Relaxed structures: InAs/In0.25Al0.625Ga0.125As0.4375Sb0.5625 on InP(001)

Each layer is strained to the substrate's lattice, and an alloy is one quasirandom cell.

Bulk In0.25Al0.625Ga0.125As0.4375Sb0.5625, strained in its (001) plane (10 Al, 7 As, 2 Ga, 4 In and 9 Sb atoms), relaxed in r2SCAN+rVV10:
32
Lattice="8.3226 0 0 0 8.3226 0 0 0 12.3471" pbc="T T T"
Al 4.185 4.017 0.631
Al 8.291 4.023 0.603
In 8.218 0.09 0.729
Al 4.288 0.141 0.75
Sb 2.058 4.013 2.167
Sb 2.154 0.135 2.31
Sb 6.255 4.124 2.255
As 6.166 0.07 2.36
Al 6.228 6.341 3.719
In 2.098 6.184 3.843
Al 6.324 2.018 3.858
Ga 1.974 2.132 3.976
Sb 4.179 2.145 5.379
As 8.272 2.135 5.385
Sb 4.294 6.188 5.482
Sb 8.2 6.194 5.453
Ga 8.207 4.048 6.96
In 8.31 0.116 7.073
Al 4.301 4.119 7.062
In 4.16 0.051 7.154
Sb 2.072 4.12 8.485
As 6.262 4.082 8.525
As 6.258 0.046 8.7
As 2.055 0.073 8.693
Al 6.236 6.197 9.864
Al 6.239 2.099 10.049
Al 2.089 6.325 9.968
Al 2.095 2.034 10.157
As 8.286 2.128 11.428
As 4.214 2.051 11.508
Sb 8.292 6.17 11.469
Sb 4.197 6.264 11.558

A superlattice of the two layers (15 Al, 33 As, 3 Ga, 30 In and 15 Sb atoms), relaxed in r2SCAN:
96
Lattice="8.3226 0 0 0 8.3226 0 0 0 37.4455" pbc="T T T"
In 8.28 4.069 0.727
In 8.31 0.08 0.767
In 4.158 0.019 0.883
In 4.193 4.135 0.89
As 2.031 4.149 2.341
As 2.04 0.015 2.383
As 6.268 0.032 2.404
As 6.285 4.128 2.42
In 2.045 6.232 3.929
In 6.266 6.248 3.944
In 2.069 2.094 3.959
In 6.248 2.074 4.011
As 4.145 2.083 5.541
As 4.152 6.239 5.488
As 8.322 6.241 5.544
As 0.012 2.082 5.56
In 0 4.165 7.117
In 4.158 4.175 7.095
In 0.003 8.319 7.115
In 4.155 8.309 7.091
As 2.084 4.164 8.678
As 6.236 4.164 8.677
As 2.084 8.32 8.677
As 6.237 8.321 8.673
In 2.078 2.08 10.245
In 6.245 2.081 10.25
In 2.077 6.243 10.245
In 6.247 6.243 10.25
As 0.004 2.086 11.836
As 4.158 2.077 11.813
As 0.006 6.237 11.826
As 4.157 6.248 11.805
In 0.019 4.169 13.418
In 4.147 4.167 13.364
In 0.008 8.316 13.4
In 4.158 8.32 13.381
As 6.217 4.183 14.933
As 2.113 4.174 14.994
As 2.093 8.317 14.975
As 6.234 8.303 14.95
In 2.117 2.072 16.547
In 6.224 2.088 16.467
In 6.199 6.236 16.54
In 2.128 6.259 16.577
As 8.295 2.143 18.034
As 4.213 2.051 18.141
As 8.309 6.179 18.066
As 4.182 6.278 18.235
Al 8.291 4.15 19.412
Al 4.195 4.125 19.476
Al 4.268 0.047 19.601
In 8.249 0.008 19.563
Sb 2.053 4.054 20.982
Sb 6.269 4.161 21.082
As 6.176 0.039 21.169
Sb 2.157 0.099 21.167
Al 6.327 2.016 22.637
Al 6.233 6.349 22.567
In 2.106 6.169 22.715
Ga 1.967 2.144 22.761
As 8.267 2.137 24.176
Sb 4.179 2.15 24.159
Sb 4.309 6.193 24.326
Sb 8.199 6.197 24.291
Ga 8.204 4.041 25.764
In 8.311 0.129 25.882
Al 4.304 4.105 25.865
In 4.159 0.074 25.963
Sb 2.072 4.115 27.279
As 6.262 4.075 27.32
As 2.054 0.08 27.498
As 6.258 0.052 27.504
Al 6.234 6.191 28.649
Al 6.241 2.104 28.841
Al 2.087 6.321 28.757
Al 2.091 2.04 28.952
As 8.282 2.137 30.214
As 4.216 2.06 30.283
Sb 8.287 6.158 30.252
Sb 4.198 6.252 30.338
Al 8.289 4.019 31.747
Al 4.297 0.142 31.845
In 8.2 0.088 31.841
Al 4.183 4.01 31.765
Sb 2.06 3.992 33.302
Sb 2.16 0.128 33.372
Sb 6.248 4.113 33.392
As 6.15 0.078 33.47
Al 6.213 6.347 34.82
In 2.116 6.202 34.919
Al 6.311 2.007 34.999
Ga 1.978 2.078 35.077
Sb 4.155 2.083 36.516
As 8.286 2.053 36.475
Sb 8.211 6.256 36.498
Sb 4.285 6.235 36.576
